Relaxed crystal structures

RbGdS2 (R-3m), relaxed in r2SCAN+rVV10:
{"group": "R-3m", "cell": {"a": 4.091, "c": 22.834}, "sites": [["Rb", "3a", 0, 0, 0], ["Gd", "3b", 0, 0, 0.5], ["S", "6c", 0, 0, 0.2318]]}

CsGdS2 (R-3m), relaxed in r2SCAN+rVV10:
{"group": "R-3m", "cell": {"a": 4.106, "c": 24.074}, "sites": [["Cs", "3a", 0, 0, 0], ["Gd", "3b", 0, 0, 0.5], ["S", "6c", 0, 0, 0.2281]]}

Ba4BiS5 (I4/m), relaxed in r2SCAN+rVV10:
{"group": "I4/m", "cell": {"a": 9.834, "c": 6.404}, "sites": [["Bi", "2a", 0, 0, 0], ["Ba", "8h", 0.4034, 0.2037, 0], ["S", "2b", 0, 0, 0.5], ["S", "8h", 0.0941, 0.2849, 0]]}

Ra4BiS5 (I4/m), relaxed in r2SCAN:
{"group": "I4/m", "cell": {"a": 10.127, "c": 6.634}, "sites": [["Bi", "2a", 0, 0, 0], ["Ra", "8h", 0.4037, 0.205, 0], ["S", "2b", 0, 0, 0.5], ["S", "8h", 0.0925, 0.2806, 0]]}

Ac5BiS4 (I4/m), relaxed in r2SCAN+rVV10:
{"group": "I4/m", "cell": {"a": 9.863, "c": 6.285}, "sites": [["Bi", "2a", 0, 0, 0], ["S", "8h", 0.3928, 0.2025, 0], ["Ac", "2b", 0, 0, 0.5], ["Ac", "8h", 0.1047, 0.3154, 0]]}

GdAc4S5 (I4/m), relaxed in r2SCAN+rVV10:
{"group": "I4/m", "cell": {"a": 9.448, "c": 6.002}, "sites": [["Gd", "2a", 0, 0, 0], ["Ac", "8h", 0.4042, 0.1978, 0], ["S", "2b", 0, 0, 0.5], ["S", "8h", 0.0983, 0.2852, 0]]}
